Relaxed structures from a DFT study of a Si dangling bond (backed by three Si) near the interface of HfO2/SiO2 on Si(001)

They can include metastable forms and reference structures, such as a clean host or a free molecule. Learned potentials proposed many of the starting structures, and made any amorphous part.

A reaction's end (H5Hf33O130Si122, charge +1), relaxed in HSE06:
290
Lattice="10.8885 0 0 0 10.8885 0 1.0762 -0.3654 37.9438" pbc="T T T"
O 2.854 2.727 0.176
O 8.315 8.12 0.232
Si 4.032 3.849 0.287
Si 9.462 9.267 0.262
Si 1.592 1.729 0.42
Si 2.004 7.054 0.367
Si 4.101 9.395 0.422
Si 7.198 6.976 0.497
Si 7.508 1.8 0.571
Si 9.174 3.577 0.618
Si 0.241 8.147 1.538
Si 2.824 0.055 1.619
Si 8.483 0.02 1.709
Si 5.672 2.781 1.655
Si 3.026 5.465 1.711
Si 5.629 8.198 1.743
Si 8.302 5.387 1.799
Si 0.098 2.763 1.854
Si 4.269 1.381 2.973
Si 9.782 6.797 2.989
Si 1.524 9.531 2.993
Si 7.032 9.578 3.04
Si 1.558 4.162 3.061
Si 4.336 6.804 3.122
Si 9.779 1.294 3.189
Si 6.92 4.106 3.156
Si 5.627 0.032 4.375
Si 2.924 2.743 4.364
Si 8.345 2.709 4.429
Si 0.21 5.492 4.429
Si 2.906 8.19 4.376
Si 8.4 8.169 4.356
Si 5.638 5.469 4.527
Si 0.252 10.836 4.485
Si 4.28 9.545 5.746
Si 1.602 1.375 5.772
Si 6.974 1.372 5.773
Si 4.242 4.084 5.791
Si 9.728 4.094 5.76
Si 1.559 6.848 5.771
Si 7.053 6.84 5.789
Si 9.726 9.5 5.783
Si 2.947 0.02 7.138
Si 8.354 0.002 7.096
Si 0.209 2.73 7.112
Si 5.63 2.74 7.129
Si 2.9 5.473 7.12
Si 8.387 5.453 7.144
Si 5.655 8.194 7.117
Si 11.082 8.161 7.151
Si 4.306 1.381 8.503
Si 9.711 1.365 8.452
Si 1.552 4.115 8.474
Si 6.995 4.097 8.487
Si 4.287 6.813 8.469
Si 9.733 6.806 8.524
Si 1.566 9.531 8.475
Si 7.018 9.55 8.481
Si 5.688 0.028 9.845
Si 11.052 -0.018 9.798
Si 8.347 2.714 9.829
Si 2.948 2.785 9.813
Si 5.64 5.467 9.85
Si 2.937 8.174 9.831
Si 11.086 5.439 9.867
Si 8.354 8.186 9.857
Si 1.535 1.398 11.046
Si 4.309 4.111 11.241
Si 9.665 4.097 11.184
Si 1.574 6.815 11.195
Si 6.978 6.842 11.22
Si 4.327 9.55 11.162
Si 9.707 9.537 11.23
Si 7.023 1.364 11.255
Si 2.927 0.078 12.361
Si 11.043 2.663 12.418
Si 11.088 8.162 12.547
Si 8.352 -0.018 12.649
Si 5.691 2.752 12.615
Si 2.95 5.501 12.577
Si 8.319 5.468 12.567
Si 5.627 8.213 12.642
Si 1.53 4.026 13.695
Si 1.639 9.593 13.715
Si 4.264 1.347 13.853
Si 9.789 1.321 13.918
Si 9.739 6.793 13.915
Si 7.014 4.115 14.022
Si 4.246 6.868 14.038
Si 7.111 9.467 14.132
Si 5.036 10.254 14.832
Si 2.606 2.504 15.067
Si 10.94 5.16 15.063
Si 0.551 0.164 15.155
Si 8.72 2.951 15.183
Si 3.203 8.679 15.178
Si 5.853 5.745 15.319
Si 8.273 7.796 15.474
O 1.573 1.36 15.582
O 9.835 4.071 15.645
O 7.044 6.775 15.743
H 0.832 5.791 16.147
O 3.046 3.304 16.399
O 8.162 2.177 16.504
O 11.202 10.23 16.55
O 5.115 5.402 16.721
O 2.515 8.682 16.676
O 8.925 8.075 16.948
H 5.651 -0.052 16.991
H 4.929 0.186 16.982
Si 1.289 9.367 17.54
O 6.468 3.54 17.868
Si 7.854 2.713 18.008
Si 2.581 3.374 17.957
O 10.048 5.908 17.98
O 1.064 3.975 18.065
Si 5.314 4.64 18.13
Si 9.806 7.492 18.204
O 11.246 8.231 18.197
O 9.219 3.475 18.468
O 2.668 1.888 18.554
O 3.823 4.2 18.615
Si 10.499 4.489 18.651
O 1.972 10.269 18.683
O 7.438 1.496 18.955
O 5.949 5.558 19.292
Si 2.063 0.765 19.537
O 9.032 7.751 19.619
O 11.448 1.269 19.89
O 6.655 10.078 19.967
O 10.71 4.729 20.214
Si 7.525 0.545 20.256
O 9.123 0.272 20.422
Si 6.384 5.196 20.818
O 2.935 0.597 20.869
Si 10.38 1.039 21.059
O 7.822 4.534 21.079
Si 9.202 7.997 21.224
Hf 5.991 8.811 21.32
O 5.272 4.176 21.441
O 6.383 6.674 21.497
O 7.071 1.208 21.641
O 10.37 8.954 21.591
O 3.243 5.773 21.671
Hf 9.709 4.472 21.842
O 4.144 8.238 21.844
O 10.026 2.425 21.891
O 7.861 8.575 22.034
O 9.313 6.583 22.061
O 2.855 3.16 22.177
Si 3.882 4.386 22.205
O 1.554 7.717 22.152
O 11.023 0.286 22.338
Si 3.016 7.207 22.368
O 5.4 10.279 22.586
Hf 3.142 1.052 22.796
Hf 0.696 9.246 23.131
O 11.276 4.817 23.15
Hf 7.58 6.658 23.333
O 2.59 9.971 23.281
Hf 6.578 0.863 23.541
O 4.894 1.958 23.583
O 1.579 1.832 23.718
O 6.47 5.034 23.824
O 3.835 4.623 23.855
O 8.853 4.881 23.941
Hf 10.432 1.555 23.962
O 8.402 2.002 24.002
O 3.354 7.238 24.039
O 5.879 7.636 24.03
Hf 4.436 9.218 24.143
Hf 1.84 3.844 24.184
Hf 10.424 6.046 24.739
O 11.46 7.841 24.661
O 10.639 10.625 24.738
O 8.73 7.456 24.785
O 6.216 10.173 24.902
Hf 7.494 3.626 25.02
Hf 5.04 5.94 24.991
O 3.707 0.348 25.062
O 11.002 3.079 25.262
O 6.575 1.695 25.535
O 1.376 5.499 25.457
Hf 4.537 2.208 25.72
O 2.711 3.019 25.894
O 5.581 4.027 25.926
Hf 2.154 7.331 26.017
O 3.706 8.791 26.033
O 6.695 6.286 26.326
O 3.753 6.044 26.508
O 8.606 9.781 26.524
O 9.786 6.009 26.61
Hf 6.823 -0.233 26.768
Hf 8.3 7.596 26.79
Hf 10.524 10.442 26.797
O 1.454 0.788 26.86
O 7.981 3.77 26.912
O 1.278 9.134 26.875
Hf 3.014 10.486 26.92
O 9.926 1.471 27.046
Hf 0.932 2.724 27.17
O 4.688 0.908 27.349
O 6.507 8.833 27.568
Hf 6.508 4.935 27.9
O 9.973 7.946 28.024
O 1.939 6.913 28.068
O 7.257 1.153 28.189
O 10.382 3.927 28.207
O 2.24 3.796 28.323
Hf 8.868 2.512 28.386
O 4.908 3.689 28.462
Hf 3.376 5.481 28.495
O 8.022 6.19 28.546
Hf 9.954 5.871 28.753
O 5.215 6.409 28.848
O 2.768 9.732 28.876
O 10.62 10.34 28.872
Hf 0.83 8.524 28.98
Hf 5.592 1.895 29.209
O 0.918 1.881 29.361
O 7.295 3.482 29.413
Hf 5.767 8.347 29.398
O 5.4 10.497 29.65
O 3.727 1.522 29.904
O 11.064 6.949 30.115
Hf 2.352 2.983 30.209
O 9.264 1.883 30.272
O 2.894 5.117 30.378
O 7.375 8.227 30.385
Hf 3.606 10.38 30.528
Hf 10.889 0.497 30.587
O 9.541 4.658 30.766
O 4.413 8.498 30.903
O 0.903 9.371 30.885
O 5.853 2.503 31.25
Hf 7.926 3.253 31.404
O 1.94 0.862 31.609
O 1.064 3.7 31.67
Si 7.715 8.42 31.949
Si 10.585 4.508 31.979
O 3.511 3.401 32.066
O 7.073 4.931 32.1
Hf 11.162 7.875 32.142
O 9.174 7.859 32.203
O 9.88 0.107 32.281
O 2.403 7.226 32.263
O 7.467 9.964 32.331
Si 4.827 2.606 32.516
Hf 2.52 5.201 32.462
O 7.82 1.721 32.641
O 11.245 5.826 32.62
O 3.209 9.852 32.703
O 6.512 7.601 32.768
Si 8.413 0.26 32.932
O 4.244 1.13 32.886
Si 2.737 0.484 32.997
O 4.734 5.966 32.957
Hf 4.06 7.968 32.965
O 9.783 3.604 33.096
Si 6.382 5.952 33.105
O 5.425 3.311 33.859
O 11.187 8.716 33.94
O 1.918 0.79 34.319
O 2.438 5.222 34.424
O 7.187 5.85 34.521
O 8.268 0.078 34.556
Si 9.989 3.444 34.751
O 3.42 7.636 34.824
O 11.51 2.888 35.108
O 8.8 2.511 35.277
O 9.629 4.911 35.312
O 9.262 7.462 35.265
O 3.486 2.527 35.355
Si 5.109 2.789 35.382
Si 2.448 6.473 35.44
Si 10.755 8.139 35.37
O 6.204 1.575 35.529
Si 1.954 1.952 35.456
Si 8.482 6.063 35.486
Si 7.816 1.25 35.565
O 11.834 6.999 35.748
O 5.43 3.789 36.634
O 10.796 9.22 36.617
O 1.866 1.257 36.919
O 2.875 5.904 36.907
O 7.856 6.006 36.986
O 8.147 0.795 37.072
H 10.735 3.638 37.236
H 5.827 9.603 37.16
O 4.091 7.901 37.905
